Relaxed structures from a DFT study of B at the coincidence interface of Cu(111) with N-terminated TiN(111)

They can include metastable forms and reference structures, such as a clean host or a free molecule. Learned potentials proposed many of the starting structures, and made any amorphous part.

A slab (BCu84N36Ti27), relaxed in r2SCAN with the first 30 atoms held:
148
Lattice="7.5849 4.3791 0 -7.5849 4.3791 0 0 0 34.14" pbc="T T F"
Ti -0.851 1.46 12.562
Ti -3.37 2.925 12.562
Ti 1.687 2.925 12.562
Ti -5.908 4.39 12.562
Ti -0.851 4.39 12.562
Ti 4.206 4.39 12.562
Ti -3.38 5.839 12.562
Ti 1.677 5.839 12.562
Ti -0.842 7.304 12.562
N -5.062 2.925 13.506
N -0.005 2.925 13.506
N 5.052 2.925 13.506
N -0.005 0.006 13.638
N -2.534 1.465 13.649
N 2.523 1.465 13.649
N -2.534 4.385 13.638
N 2.523 4.385 13.638
N -0.005 5.844 13.649
Cu -1.256 0.756 15.253
Cu -2.558 2.927 15.253
Cu 2.499 2.927 15.253
Cu -6.316 5.093 15.253
Cu -3.784 5.134 15.253
Cu -1.259 5.093 15.253
Cu 1.273 5.135 15.253
Cu 3.798 5.093 15.253
Cu -0.029 7.306 15.253
Cu -5.062 2.925 15.401
Cu -0.005 2.925 15.401
Cu 5.052 2.925 15.401
B 1.682 2.925 6.099
N -2.536 1.471 6.445
N 2.409 1.664 6.414
N -5.054 2.925 6.447
N 0.226 2.925 6.414
N 2.409 4.185 6.413
N -2.536 4.379 6.445
N 0.005 0.021 6.541
N 5.034 2.925 6.541
N 0.004 5.829 6.541
Ti -1.666 2.925 7.229
Ti -4.229 4.404 7.231
Ti 3.355 5.824 7.231
Ti 5.895 4.385 7.343
Ti -1.69 5.843 7.343
Ti 0.84 7.304 7.344
Ti 0.782 1.366 7.55
Ti 3.48 2.925 7.551
Ti 0.782 4.483 7.55
N -3.374 2.925 8.714
N -0.859 1.48 8.788
N -5.886 4.384 8.789
N -0.859 4.37 8.788
N 4.201 4.403 8.788
N -3.384 5.826 8.788
N 1.699 5.845 8.788
N -0.847 7.304 8.829
N 1.683 2.925 8.903
Ti -2.531 1.462 9.964
Ti 2.524 1.465 10.044
Ti -5.065 2.924 9.967
Ti -0.003 2.924 10.043
Ti -2.532 4.387 9.964
Ti 2.523 4.384 10.043
Ti -0.014 5.862 10.031
Ti -2.513 7.303 10.03
Ti -0.014 8.745 10.031
N 0.836 1.462 11.247
N -1.697 2.924 11.227
N 3.37 2.924 11.246
N -4.214 4.377 11.227
N 0.836 4.387 11.246
N 5.89 4.391 11.244
N -1.694 5.836 11.244
N 3.371 5.85 11.227
N 0.846 7.303 11.243
Cu -0.004 0.01 17.307
Cu -2.532 4.389 17.307
Cu 2.524 4.388 17.306
Cu -3.791 2.188 17.353
Cu -1.281 2.2 17.353
Cu 1.266 2.189 17.353
Cu 3.776 2.2 17.354
Cu -5.054 4.4 17.352
Cu 0.003 4.4 17.353
Cu 5.06 4.4 17.352
Cu -1.262 6.568 17.353
Cu 1.248 6.579 17.353
Cu -2.532 1.473 19.422
Cu -0.005 1.468 19.407
Cu 2.525 1.473 19.422
Cu -6.327 3.666 19.407
Cu -3.791 3.664 19.407
Cu -1.271 3.666 19.407
Cu 1.266 3.664 19.407
Cu 3.786 3.666 19.407
Cu 6.322 3.664 19.407
Cu -2.533 5.847 19.408
Cu 2.523 5.847 19.408
Cu -0.004 5.852 19.422
Cu -1.265 0.747 21.478
Cu 1.262 0.747 21.479
Cu -5.057 2.937 21.47
Cu -2.529 2.938 21.478
Cu -0.001 2.937 21.47
Cu 2.527 2.938 21.478
Cu 5.056 2.937 21.47
Cu -3.793 5.126 21.479
Cu -1.266 5.126 21.479
Cu 1.264 5.126 21.479
Cu 3.79 5.126 21.479
Cu -0.001 7.317 21.479
Cu -0.001 0.02 23.543
Cu -3.794 2.21 23.541
Cu -1.264 2.21 23.541
Cu 1.263 2.21 23.541
Cu 3.793 2.21 23.541
Cu -5.057 4.399 23.541
Cu -2.529 4.399 23.543
Cu -0.001 4.399 23.541
Cu 2.527 4.399 23.543
Cu 5.056 4.399 23.541
Cu -1.266 6.589 23.541
Cu 1.264 6.589 23.541
Cu -2.526 1.483 25.6
Cu 0.003 1.483 25.601
Cu 2.531 1.484 25.6
Cu -6.318 3.673 25.601
Cu -3.79 3.673 25.601
Cu -1.262 3.673 25.601
Cu 1.267 3.673 25.601
Cu 3.795 3.673 25.601
Cu 6.323 3.673 25.601
Cu -2.526 5.862 25.601
Cu 0.003 5.863 25.6
Cu 2.531 5.862 25.601
Cu -1.263 0.754 27.642
Cu 1.265 0.754 27.642
Cu -5.055 2.943 27.642
Cu -2.527 2.943 27.642
Cu 0.001 2.944 27.642
Cu 2.53 2.944 27.642
Cu 5.058 2.944 27.642
Cu -3.791 5.133 27.642
Cu -1.263 5.133 27.642
Cu 1.265 5.133 27.642
Cu 3.794 5.133 27.642
Cu 0.001 7.323 27.642

A slab (BCu83N36Ti27), relaxed in r2SCAN with the first 30 atoms held:
147
Lattice="7.5849 4.3791 0 -7.5849 4.3791 0 0 0 34.14" pbc="T T F"
Ti -0.851 1.46 12.562
Ti -3.37 2.925 12.562
Ti 1.687 2.925 12.562
Ti -5.908 4.39 12.562
Ti -0.851 4.39 12.562
Ti 4.206 4.39 12.562
Ti -3.38 5.839 12.562
Ti 1.677 5.839 12.562
Ti -0.842 7.304 12.562
N -5.062 2.925 13.506
N -0.005 2.925 13.506
N 5.052 2.925 13.506
N -0.005 0.006 13.638
N -2.534 1.465 13.649
N 2.523 1.465 13.649
N -2.534 4.385 13.638
N 2.523 4.385 13.638
N -0.005 5.844 13.649
Cu -1.256 0.756 15.253
Cu -2.558 2.927 15.253
Cu 2.499 2.927 15.253
Cu -6.316 5.093 15.253
Cu -3.784 5.134 15.253
Cu -1.259 5.093 15.253
Cu 1.273 5.135 15.253
Cu 3.798 5.093 15.253
Cu -0.029 7.306 15.253
Cu -5.062 2.925 15.401
Cu -0.005 2.925 15.401
Cu 5.052 2.925 15.401
N -0.005 0.006 6.501
N -2.534 1.466 6.502
N 2.523 1.466 6.501
N -5.062 2.925 6.501
N -0.005 2.925 6.501
N 5.051 2.925 6.501
N -2.534 4.385 6.501
N 2.523 4.385 6.501
N -0.005 5.845 6.502
Ti 0.837 1.466 7.309
Ti -1.691 2.925 7.309
Ti 3.366 2.925 7.309
Ti -4.219 4.385 7.309
Ti 0.837 4.385 7.309
Ti 5.894 4.385 7.309
Ti -1.691 5.845 7.309
Ti 3.366 5.845 7.309
Ti 0.838 7.305 7.309
N -0.848 1.465 8.846
N -3.375 2.925 8.846
N 1.681 2.925 8.846
N -5.905 4.385 8.846
N -0.848 4.385 8.846
N 4.208 4.385 8.846
N -3.377 5.844 8.846
N 1.68 5.844 8.846
N -0.847 7.304 8.846
Ti -0.005 0.004 9.992
Ti -2.533 1.464 9.992
Ti 2.524 1.464 9.992
Ti -5.061 2.924 9.993
Ti -0.004 2.924 9.993
Ti 5.052 2.924 9.994
Ti -2.533 4.384 9.992
Ti 2.524 4.384 9.992
Ti -0.005 5.843 9.992
N 0.838 1.465 11.237
N -1.69 2.925 11.236
N 3.366 2.924 11.236
N -4.219 4.384 11.236
N 0.838 4.384 11.236
N 5.894 4.384 11.236
N -1.69 5.844 11.237
N 3.366 5.844 11.237
N 0.838 7.304 11.236
Cu -0.006 0.004 17.307
Cu -2.533 4.386 17.309
Cu 2.524 4.383 17.309
Cu -1.282 2.195 17.353
Cu 1.264 2.183 17.355
Cu 3.774 2.196 17.355
Cu -5.055 4.394 17.353
Cu 0.001 4.395 17.353
Cu 5.059 4.395 17.355
Cu -1.264 6.562 17.354
Cu 1.249 6.573 17.355
Cu 3.793 6.562 17.354
Cu -2.534 1.465 19.426
Cu -0.01 1.457 19.406
Cu 2.522 1.463 19.421
Cu -6.33 3.654 19.406
Cu -3.793 3.656 19.406
Cu -1.275 3.657 19.406
Cu 1.263 3.655 19.405
Cu 3.787 3.658 19.413
Cu 6.321 3.654 19.411
Cu -2.535 5.843 19.409
Cu -0.004 5.842 19.421
Cu 2.525 5.836 19.409
Cu -1.269 0.733 21.49
Cu 1.258 0.729 21.471
Cu -5.055 2.921 21.467
Cu -2.533 2.93 21.481
Cu -0.007 2.926 21.462
Cu 2.529 2.927 21.474
Cu 5.059 2.93 21.484
Cu -3.794 5.118 21.479
Cu -1.27 5.118 21.476
Cu 1.266 5.112 21.479
Cu 3.796 5.115 21.493
Cu 0.001 7.3 21.481
Cu -1.28 2.194 23.541
Cu 1.249 2.188 23.506
Cu 3.792 2.201 23.547
Cu -5.062 4.376 23.53
Cu -2.535 4.389 23.546
Cu -0.011 4.385 23.529
Cu 2.532 4.382 23.548
Cu 1.265 6.569 23.545
Cu -0.01 8.751 23.542
Cu -3.794 2.197 23.551
Cu 5.039 4.375 23.59
Cu -1.264 6.574 23.551
Cu -0.021 1.453 25.571
Cu 2.514 1.468 25.555
Cu 1.257 3.642 25.554
Cu -6.318 3.662 25.607
Cu -3.786 3.682 25.611
Cu -1.258 3.655 25.606
Cu 6.312 3.651 25.625
Cu 0.026 5.838 25.61
Cu 5.049 5.84 25.625
Cu -2.505 5.854 25.601
Cu 2.548 5.861 25.602
Cu 3.716 3.612 25.743
B 2.23 2.757 27.242
Cu 1.308 0.808 27.633
Cu -5.035 2.944 27.64
Cu 0.083 2.926 27.632
Cu -2.51 2.973 27.648
Cu 1.38 4.998 27.614
Cu -1.236 5.124 27.639
Cu -3.834 5.271 27.614
Cu 0.052 7.296 27.648
Cu -1.226 0.757 27.652
Cu 5.108 2.954 27.673
Cu 3.844 5.144 27.673

A slab (BCu83N36Ti27), relaxed in r2SCAN with the first 30 atoms held:
147
Lattice="7.5849 4.3791 0 -7.5849 4.3791 0 0 0 34.14" pbc="T T F"
Ti -0.851 1.46 12.562
Ti -3.37 2.925 12.562
Ti 1.687 2.925 12.562
Ti -5.908 4.39 12.562
Ti -0.851 4.39 12.562
Ti 4.206 4.39 12.562
Ti -3.38 5.839 12.562
Ti 1.677 5.839 12.562
Ti -0.842 7.304 12.562
N -5.062 2.925 13.506
N -0.005 2.925 13.506
N 5.052 2.925 13.506
N -0.005 0.006 13.638
N -2.534 1.465 13.649
N 2.523 1.465 13.649
N -2.534 4.385 13.638
N 2.523 4.385 13.638
N -0.005 5.844 13.649
Cu -1.256 0.756 15.253
Cu -2.558 2.927 15.253
Cu 2.499 2.927 15.253
Cu -6.316 5.093 15.253
Cu -3.784 5.134 15.253
Cu -1.259 5.093 15.253
Cu 1.273 5.135 15.253
Cu 3.798 5.093 15.253
Cu -0.029 7.306 15.253
Cu -5.062 2.925 15.401
Cu -0.005 2.925 15.401
Cu 5.052 2.925 15.401
B 1.682 2.925 6.1
N -2.536 1.471 6.445
N 2.409 1.664 6.415
N -5.054 2.925 6.446
N 0.226 2.925 6.415
N 2.409 4.185 6.414
N -2.536 4.379 6.445
N 0.005 0.021 6.541
N 5.034 2.925 6.541
N 0.005 5.829 6.541
Ti -1.666 2.924 7.229
Ti -4.229 4.404 7.231
Ti 3.356 5.824 7.231
Ti 5.895 4.385 7.343
Ti -1.69 5.843 7.343
Ti 0.84 7.304 7.343
Ti 0.782 1.366 7.55
Ti 3.481 2.924 7.552
Ti 0.782 4.483 7.55
N -3.374 2.925 8.713
N -0.859 1.48 8.788
N -5.886 4.384 8.789
N -0.859 4.37 8.788
N 4.201 4.403 8.788
N -3.384 5.826 8.788
N 1.699 5.845 8.789
N -0.847 7.304 8.829
N 1.683 2.925 8.903
Ti -2.531 1.463 9.964
Ti 2.523 1.465 10.044
Ti -5.065 2.925 9.967
Ti -0.004 2.925 10.042
Ti -2.532 4.387 9.965
Ti 2.523 4.384 10.043
Ti -0.015 5.862 10.032
Ti -2.513 7.304 10.03
Ti -0.015 8.746 10.031
N 0.836 1.462 11.247
N -1.697 2.924 11.227
N 3.37 2.924 11.246
N -4.214 4.377 11.227
N 0.836 4.387 11.247
N 5.89 4.391 11.244
N -1.694 5.837 11.244
N 3.371 5.851 11.227
N 0.847 7.303 11.243
Cu -0.005 0.01 17.307
Cu -2.532 4.389 17.306
Cu 2.524 4.389 17.307
Cu -3.792 2.189 17.353
Cu -1.282 2.2 17.353
Cu 1.266 2.189 17.354
Cu 3.776 2.2 17.354
Cu -5.054 4.4 17.352
Cu 0.003 4.4 17.353
Cu 5.059 4.4 17.354
Cu -1.263 6.568 17.353
Cu 1.247 6.58 17.353
Cu -2.534 1.475 19.422
Cu -0.006 1.469 19.408
Cu 2.525 1.475 19.425
Cu -6.328 3.668 19.406
Cu -3.79 3.667 19.406
Cu -1.27 3.666 19.406
Cu 1.267 3.665 19.41
Cu 3.785 3.667 19.41
Cu 6.322 3.664 19.407
Cu -2.533 5.849 19.409
Cu 2.524 5.849 19.408
Cu -0.002 5.854 19.422
Cu -1.267 0.747 21.475
Cu 1.261 0.751 21.481
Cu -5.057 2.943 21.466
Cu -2.529 2.94 21.476
Cu 0.001 2.937 21.472
Cu 2.528 2.94 21.487
Cu 5.055 2.938 21.472
Cu -3.791 5.13 21.481
Cu -1.262 5.126 21.476
Cu 1.266 5.128 21.481
Cu 3.789 5.128 21.481
Cu 0 7.32 21.476
Cu -0.003 0.025 23.538
Cu -3.794 2.216 23.537
Cu -1.263 2.209 23.536
Cu -5.055 4.411 23.541
Cu -2.523 4.404 23.539
Cu 0.009 4.398 23.541
Cu 5.051 4.398 23.541
Cu -1.262 6.588 23.537
Cu 1.269 6.595 23.537
Cu 1.268 2.215 23.552
Cu 3.793 2.215 23.552
Cu 2.53 4.4 23.554
Cu -2.526 1.483 25.586
Cu 0.012 1.491 25.598
Cu 2.532 1.509 25.637
Cu -6.316 3.678 25.588
Cu -3.792 3.677 25.588
Cu -1.258 3.676 25.588
Cu 1.288 3.664 25.638
Cu 3.776 3.664 25.637
Cu 6.321 3.676 25.588
Cu -2.534 5.869 25.599
Cu 0.003 5.862 25.587
Cu 2.531 5.855 25.598
Cu 1.253 0.736 27.609
Cu -1.265 0.754 27.634
Cu -5.055 2.949 27.636
Cu -2.526 2.945 27.641
Cu -0.021 2.944 27.609
Cu 5.082 2.944 27.609
Cu -3.778 5.115 27.61
Cu -1.26 5.133 27.636
Cu 1.256 5.156 27.611
Cu 3.804 5.156 27.608
Cu 0.002 7.325 27.642

A slab (BCu83N36Ti27), relaxed in r2SCAN with the first 30 atoms held:
147
Lattice="7.5849 4.3791 0 -7.5849 4.3791 0 0 0 34.14" pbc="T T F"
Ti -0.851 1.46 12.562
Ti -3.37 2.925 12.562
Ti 1.687 2.925 12.562
Ti -5.908 4.39 12.562
Ti -0.851 4.39 12.562
Ti 4.206 4.39 12.562
Ti -3.38 5.839 12.562
Ti 1.677 5.839 12.562
Ti -0.842 7.304 12.562
N -5.062 2.925 13.506
N -0.005 2.925 13.506
N 5.052 2.925 13.506
N -0.005 0.006 13.638
N -2.534 1.465 13.649
N 2.523 1.465 13.649
N -2.534 4.385 13.638
N 2.523 4.385 13.638
N -0.005 5.844 13.649
Cu -1.256 0.756 15.253
Cu -2.558 2.927 15.253
Cu 2.499 2.927 15.253
Cu -6.316 5.093 15.253
Cu -3.784 5.134 15.253
Cu -1.259 5.093 15.253
Cu 1.273 5.135 15.253
Cu 3.798 5.093 15.253
Cu -0.029 7.306 15.253
Cu -5.062 2.925 15.401
Cu -0.005 2.925 15.401
Cu 5.052 2.925 15.401
N -0.005 0.006 6.501
N -2.534 1.465 6.501
N 2.523 1.466 6.501
N -5.062 2.925 6.501
N -0.005 2.925 6.501
N 5.051 2.925 6.501
N -2.534 4.385 6.501
N 2.523 4.385 6.501
N -0.005 5.845 6.501
Ti 0.837 1.466 7.309
Ti -1.691 2.925 7.309
Ti 3.366 2.925 7.309
Ti -4.219 4.385 7.309
Ti 0.837 4.385 7.309
Ti 5.894 4.385 7.309
Ti -1.691 5.845 7.309
Ti 3.366 5.845 7.309
Ti 0.838 7.304 7.309
N -0.848 1.464 8.846
N -3.375 2.925 8.846
N 1.681 2.925 8.846
N -5.905 4.385 8.846
N -0.848 4.385 8.846
N 4.208 4.385 8.846
N -3.377 5.844 8.846
N 1.68 5.844 8.846
N -0.847 7.304 8.846
Ti -0.004 0.004 9.992
Ti -2.533 1.464 9.992
Ti 2.524 1.464 9.992
Ti -5.061 2.924 9.993
Ti -0.004 2.924 9.993
Ti 5.052 2.924 9.994
Ti -2.533 4.384 9.992
Ti 2.524 4.384 9.992
Ti -0.004 5.843 9.992
N 0.838 1.465 11.237
N -1.69 2.924 11.236
N 3.366 2.924 11.236
N -4.219 4.384 11.236
N 0.838 4.384 11.236
N 5.894 4.384 11.236
N -1.69 5.844 11.237
N 3.367 5.844 11.237
N 0.838 7.303 11.236
Cu -0.003 0.009 17.308
Cu -2.531 4.386 17.308
Cu 2.524 4.386 17.309
Cu -1.28 2.198 17.354
Cu 1.267 2.188 17.355
Cu 3.778 2.198 17.355
Cu -5.052 4.397 17.353
Cu 0.003 4.398 17.355
Cu 5.061 4.398 17.352
Cu -1.261 6.565 17.353
Cu 1.249 6.577 17.355
Cu 3.793 6.565 17.354
Cu -2.531 1.468 19.421
Cu -0.002 1.47 19.409
Cu 2.527 1.469 19.42
Cu -6.325 3.664 19.406
Cu -3.789 3.658 19.405
Cu -1.269 3.661 19.411
Cu 1.265 3.662 19.412
Cu 3.789 3.662 19.406
Cu 6.327 3.662 19.405
Cu -2.527 5.843 19.406
Cu -0.002 5.85 19.426
Cu 2.523 5.842 19.409
Cu -1.256 0.748 21.475
Cu 1.268 0.747 21.479
Cu -5.055 2.929 21.466
Cu -2.526 2.929 21.48
Cu 0.001 2.939 21.484
Cu 2.53 2.936 21.473
Cu 5.068 2.933 21.461
Cu -3.784 5.116 21.469
Cu -1.257 5.12 21.489
Cu 1.263 5.123 21.492
Cu 3.792 5.12 21.48
Cu 0.008 7.317 21.48
Cu 0.002 0.02 23.545
Cu -3.799 2.199 23.544
Cu 1.259 2.212 23.548
Cu 3.803 2.197 23.504
Cu -5.056 4.386 23.529
Cu -2.523 4.382 23.542
Cu 2.519 4.391 23.549
Cu 5.063 4.395 23.528
Cu -1.253 6.584 23.54
Cu -1.269 2.204 23.551
Cu 0.013 4.385 23.591
Cu 1.261 6.587 23.551
Cu -0.021 1.487 25.602
Cu 2.55 1.479 25.552
Cu -6.323 3.696 25.611
Cu -3.793 3.671 25.605
Cu -1.252 3.661 25.626
Cu 3.803 3.651 25.551
Cu 6.318 3.666 25.605
Cu -2.503 5.842 25.569
Cu 5.032 5.847 25.61
Cu 0.01 5.851 25.624
Cu 2.509 5.873 25.602
Cu 1.345 3.624 25.75
B 2.831 2.764 27.243
Cu -1.289 0.758 27.638
Cu 1.313 0.912 27.611
Cu -2.577 2.929 27.647
Cu 4.978 2.937 27.63
Cu -5.074 2.958 27.64
Cu 3.674 5.006 27.61
Cu -3.828 5.198 27.633
Cu -0.015 7.366 27.647
Cu -0.049 2.97 27.676
Cu -1.299 5.15 27.653
Cu 1.213 5.16 27.677

A slab (BCu83N36Ti27), relaxed in r2SCAN with the first 30 atoms held:
147
Lattice="7.5849 4.3791 0 -7.5849 4.3791 0 0 0 34.14" pbc="T T F"
Ti -0.851 1.46 12.562
Ti -3.37 2.925 12.562
Ti 1.687 2.925 12.562
Ti -5.908 4.39 12.562
Ti -0.851 4.39 12.562
Ti 4.206 4.39 12.562
Ti -3.38 5.839 12.562
Ti 1.677 5.839 12.562
Ti -0.842 7.304 12.562
N -5.062 2.925 13.506
N -0.005 2.925 13.506
N 5.052 2.925 13.506
N -0.005 0.006 13.638
N -2.534 1.465 13.649
N 2.523 1.465 13.649
N -2.534 4.385 13.638
N 2.523 4.385 13.638
N -0.005 5.844 13.649
Cu -1.256 0.756 15.253
Cu -2.558 2.927 15.253
Cu 2.499 2.927 15.253
Cu -6.316 5.093 15.253
Cu -3.784 5.134 15.253
Cu -1.259 5.093 15.253
Cu 1.273 5.135 15.253
Cu 3.798 5.093 15.253
Cu -0.029 7.306 15.253
Cu -5.062 2.925 15.401
Cu -0.005 2.925 15.401
Cu 5.052 2.925 15.401
N -0.005 0.006 6.502
N -2.533 1.465 6.502
N 2.523 1.465 6.502
N -5.062 2.925 6.502
N -0.005 2.925 6.502
N 5.051 2.925 6.502
N -2.533 4.385 6.502
N 2.523 4.385 6.501
N -0.005 5.844 6.502
Ti 0.838 1.465 7.309
Ti -1.691 2.925 7.309
Ti 3.366 2.925 7.309
Ti -4.219 4.385 7.309
Ti 0.838 4.385 7.309
Ti 5.894 4.385 7.309
Ti -1.691 5.845 7.309
Ti 3.366 5.845 7.309
Ti 0.838 7.304 7.309
N -0.848 1.464 8.846
N -3.375 2.925 8.846
N 1.681 2.925 8.846
N -5.905 4.385 8.846
N -0.848 4.385 8.846
N 4.209 4.385 8.846
N -3.376 5.844 8.846
N 1.68 5.844 8.846
N -0.847 7.304 8.846
Ti -0.005 0.004 9.992
Ti -2.533 1.464 9.992
Ti 2.524 1.464 9.992
Ti -5.061 2.924 9.994
Ti -0.004 2.924 9.993
Ti 5.052 2.924 9.993
Ti -2.533 4.384 9.992
Ti 2.524 4.384 9.992
Ti -0.005 5.843 9.992
N 0.838 1.465 11.236
N -1.69 2.924 11.236
N 3.366 2.924 11.236
N -4.219 4.384 11.236
N 0.838 4.384 11.236
N 5.894 4.384 11.236
N -1.69 5.844 11.236
N 3.367 5.844 11.237
N 0.838 7.303 11.236
Cu -0.005 0.006 17.311
Cu -2.53 4.385 17.307
Cu 2.523 4.384 17.306
Cu 3.796 6.564 17.349
Cu -1.277 2.194 17.356
Cu 1.265 2.182 17.359
Cu 3.772 2.195 17.356
Cu -5.054 4.397 17.356
Cu 0.004 4.397 17.352
Cu 5.056 4.395 17.352
Cu -1.265 6.564 17.351
Cu 1.247 6.579 17.352
Cu -2.53 1.466 19.419
Cu -0.002 1.458 19.424
Cu 2.522 1.462 19.439
Cu -6.327 3.666 19.413
Cu -3.783 3.657 19.402
Cu -1.262 3.656 19.406
Cu 1.266 3.653 19.406
Cu 3.778 3.656 19.407
Cu 6.315 3.659 19.403
Cu -2.535 5.838 19.403
Cu 2.526 5.846 19.396
Cu -0.005 5.851 19.41
Cu 1.265 5.123 21.445
Cu 1.263 0.753 21.534
Cu -5.048 2.94 21.457
Cu -2.513 2.926 21.473
Cu 0.009 2.916 21.489
Cu 2.521 2.917 21.498
Cu 5.042 2.926 21.463
Cu -3.786 5.11 21.486
Cu -1.264 5.118 21.465
Cu 3.789 5.117 21.467
Cu 6.316 5.109 21.487
Cu -0.007 7.32 21.464
Cu -3.78 2.2 23.513
Cu -2.5 4.363 23.55
Cu 0.006 4.392 23.502
Cu 2.515 4.391 23.507
Cu 5.022 4.366 23.548
Cu -1.283 6.581 23.513
Cu 1.263 6.607 23.482
Cu -0.007 0.014 23.569
Cu -1.265 2.165 23.553
Cu -5.054 4.393 23.566
Cu -3.794 6.543 23.554
Cu 1.264 2.278 23.723
B 1.254 4.029 25.218
Cu -0.006 5.825 25.513
Cu 2.533 5.823 25.517
Cu -3.734 3.599 25.594
Cu -1.058 3.599 25.608
Cu 3.588 3.596 25.607
Cu -2.532 5.79 25.601
Cu 5.061 5.789 25.599
Cu -1.321 7.979 25.593
Cu 1.265 7.987 25.603
Cu 0.01 1.387 25.666
Cu -5.064 5.763 25.663
Cu 1.262 4.802 27.299
Cu -2.504 2.821 27.617
Cu -1.259 5.005 27.63
Cu 3.783 5.005 27.63
Cu -2.555 7.201 27.617
Cu -0.002 7.164 27.598
Cu 2.527 7.162 27.599
Cu 0.001 2.759 27.719
Cu 2.524 2.758 27.716
Cu -6.322 4.974 27.697
Cu -3.783 4.984 27.657
Cu 6.309 4.985 27.658

A slab (BCu84N36Ti27), relaxed in r2SCAN with the first 30 atoms held:
148
Lattice="7.5849 4.3791 0 -7.5849 4.3791 0 0 0 34.14" pbc="T T F"
Ti -0.851 1.46 12.562
Ti -3.37 2.925 12.562
Ti 1.687 2.925 12.562
Ti -5.908 4.39 12.562
Ti -0.851 4.39 12.562
Ti 4.206 4.39 12.562
Ti -3.38 5.839 12.562
Ti 1.677 5.839 12.562
Ti -0.842 7.304 12.562
N -5.062 2.925 13.506
N -0.005 2.925 13.506
N 5.052 2.925 13.506
N -0.005 0.006 13.638
N -2.534 1.465 13.649
N 2.523 1.465 13.649
N -2.534 4.385 13.638
N 2.523 4.385 13.638
N -0.005 5.844 13.649
Cu -1.256 0.756 15.253
Cu -2.558 2.927 15.253
Cu 2.499 2.927 15.253
Cu -6.316 5.093 15.253
Cu -3.784 5.134 15.253
Cu -1.259 5.093 15.253
Cu 1.273 5.135 15.253
Cu 3.798 5.093 15.253
Cu -0.029 7.306 15.253
Cu -5.062 2.925 15.401
Cu -0.005 2.925 15.401
Cu 5.052 2.925 15.401
N -0.005 0.006 6.501
N -2.533 1.465 6.501
N 2.523 1.465 6.501
N -5.062 2.925 6.501
N -0.005 2.925 6.501
N 5.051 2.925 6.501
N -2.533 4.385 6.501
N 2.523 4.385 6.501
N -0.005 5.844 6.501
Ti 0.838 1.465 7.309
Ti -1.69 2.925 7.309
Ti 3.366 2.925 7.309
Ti -4.219 4.385 7.309
Ti 0.838 4.385 7.309
Ti 5.894 4.385 7.309
Ti -1.691 5.845 7.309
Ti 3.366 5.845 7.309
Ti 0.838 7.304 7.309
N -0.848 1.464 8.846
N -3.375 2.925 8.846
N 1.681 2.925 8.846
N -5.905 4.385 8.846
N -0.848 4.385 8.846
N 4.209 4.385 8.846
N -3.376 5.843 8.846
N 1.68 5.843 8.846
N -0.847 7.304 8.846
Ti -0.005 0.004 9.991
Ti -2.533 1.464 9.992
Ti 2.524 1.464 9.992
Ti -5.061 2.924 9.993
Ti -0.004 2.924 9.993
Ti 5.052 2.924 9.993
Ti -2.533 4.384 9.992
Ti 2.524 4.384 9.992
Ti -0.005 5.843 9.992
N 0.838 1.465 11.236
N -1.69 2.924 11.236
N 3.366 2.924 11.236
N -4.219 4.384 11.236
N 0.838 4.384 11.236
N 5.894 4.384 11.236
N -1.69 5.844 11.236
N 3.366 5.844 11.237
N 0.838 7.303 11.236
Cu -0.005 0.004 17.308
Cu -2.534 4.383 17.306
Cu 2.525 4.386 17.311
Cu -1.281 2.196 17.354
Cu 1.266 2.185 17.353
Cu 3.776 2.196 17.353
Cu -5.053 4.394 17.354
Cu 0.002 4.397 17.356
Cu 5.061 4.395 17.353
Cu -1.262 6.563 17.353
Cu 1.247 6.573 17.354
Cu 3.793 6.563 17.355
Cu -2.533 1.464 19.419
Cu -0.004 1.46 19.403
Cu 2.522 1.466 19.419
Cu -6.328 3.654 19.41
Cu -3.795 3.654 19.411
Cu -1.275 3.658 19.405
Cu 1.264 3.66 19.409
Cu 3.787 3.657 19.405
Cu 6.323 3.652 19.411
Cu -2.534 5.838 19.405
Cu -0.004 5.846 19.428
Cu 2.522 5.841 19.414
Cu -1.26 0.736 21.471
Cu 1.261 0.735 21.476
Cu -5.062 2.924 21.487
Cu -2.533 2.922 21.478
Cu -0.003 2.93 21.463
Cu 2.527 2.932 21.473
Cu 5.057 2.922 21.471
Cu -3.8 5.114 21.472
Cu -1.27 5.113 21.48
Cu 1.262 5.121 21.491
Cu 3.791 5.113 21.479
Cu 0.001 7.304 21.495
Cu 0.005 0.005 23.549
Cu -1.265 2.195 23.528
Cu 1.26 2.199 23.526
Cu 3.787 2.195 23.528
Cu -5.071 4.384 23.549
Cu -2.55 4.384 23.529
Cu -0.003 4.388 23.547
Cu 2.523 4.388 23.549
Cu 5.069 4.384 23.527
Cu -1.263 6.562 23.556
Cu 1.26 6.575 23.587
Cu 3.781 6.563 23.557
Cu -2.516 1.466 25.596
Cu 0.003 1.47 25.591
Cu 2.525 1.47 25.592
Cu -3.826 3.644 25.593
Cu 1.264 3.629 25.612
Cu -1.305 3.669 25.556
Cu 3.834 3.668 25.556
Cu -2.541 5.844 25.6
Cu -1.231 8.023 25.591
Cu -6.32 3.687 25.664
Cu 0.021 5.82 25.662
Cu 2.508 5.817 25.659
Cu -2.672 2.903 27.633
Cu -0.325 2.895 27.618
Cu 2.853 2.899 27.62
Cu -3.787 5.064 27.642
Cu 3.816 5.108 27.648
Cu 6.313 5.062 27.637
Cu -2.385 7.28 27.632
Cu -1.288 5.107 27.653
Cu 0.056 7.282 27.674
Cu 2.471 7.283 27.673
Cu 1.266 0.943 27.791
Cu 1.261 4.897 27.823
B 1.264 2.921 28.597
